Relaxed structures: I41md NbP(001) on Pm-3m SrTiO3(110)

6 cells of NbP(001) on 3 of SrTiO3(110), with [010] along [1-11]; the film is strained by +1.4% and −4.5% in the plane and +1.5% along its normal. The learned potential PET-MAD placed the film on the substrate, for up to three pairs of terminations. DFT then relaxed up to 6 Å on each side of the interface, with the rest of the substrate held and the rest of the film rigid, and the same atoms of each slab alone.

The strained slab of I41md NbP(001) alone (30 Nb and 30 P atoms), relaxed in r2SCAN+rVV10:
60
Lattice="3.902 5.5182 0 -7.804 5.5182 0 0 0 25.6" pbc="T T F"
Nb 0.03 2.381 6.573
Nb -2.572 4.221 6.573
Nb 1.981 5.14 6.573
Nb -5.172 6.06 6.573
Nb -0.621 6.98 6.573
Nb -3.222 8.819 6.573
P -2.246 1.921 7.427
P -4.848 3.761 7.428
P -0.295 4.68 7.427
P -7.448 5.6 7.427
P -2.896 6.52 7.428
P -5.498 8.359 7.428
Nb -1.271 3.301 9.328
Nb -3.872 5.14 9.328
Nb 0.68 6.06 9.328
Nb -6.473 6.98 9.328
Nb -1.921 7.899 9.328
Nb -4.522 9.739 9.328
P -0.946 1.002 10.312
P -3.547 2.841 10.312
P 1.005 3.761 10.312
P -6.148 4.681 10.312
P -1.596 5.6 10.312
P -4.197 7.44 10.312
Nb -2.246 1.922 12.242
Nb -4.848 3.761 12.242
Nb -0.295 4.681 12.242
Nb -7.449 5.6 12.242
Nb -2.897 6.52 12.242
Nb -5.498 8.36 12.242
P 0.031 2.381 13.209
P -2.571 4.221 13.209
P 1.982 5.141 13.209
P -5.172 6.06 13.209
P -0.62 6.98 13.209
P -3.221 8.819 13.209
Nb -0.942 1.002 15.09
Nb -3.543 2.841 15.09
Nb 1.009 3.761 15.09
Nb -6.144 4.681 15.09
Nb -1.592 5.601 15.09
Nb -4.193 7.44 15.09
P -1.268 3.301 16.091
P -3.869 5.14 16.091
P 0.683 6.06 16.091
P -6.47 6.98 16.091
P -1.918 7.899 16.091
P -4.519 9.739 16.091
Nb 0.036 2.379 18.05
Nb -2.565 4.218 18.05
Nb 1.987 5.138 18.05
Nb -5.166 6.058 18.05
Nb -0.614 6.978 18.05
Nb -3.215 8.817 18.05
P -2.242 1.92 18.971
P -4.843 3.759 18.971
P -0.291 4.679 18.971
P -7.444 5.598 18.971
P -2.892 6.518 18.971
P -5.494 8.358 18.971
